Relaxed surfaces of InTa2C (R-3m)

Miller indices refer to the conventional cell with roughly a = 3.1 Å, c = 44.9 Å. A slab's termination, or an adsorbate's site, needn't be the most stable one. Unless it was free, the lattice is the bulk crystal's, which may come from another functional.

A (0001) slab (2 C, 2 In and 4 Ta atoms), relaxed in r2SCAN:
8
Lattice="3.1379 0 0 -1.5689 2.7175 0 0 0 27.0818" pbc="T T F"
In 0 0 7.39
Ta 0 1.812 9.86
C 1.569 0.906 11.089
Ta 0 0 12.316
Ta 0 1.812 14.766
C 1.569 0.906 15.992
Ta 0 0 17.222
In 0 1.812 19.692
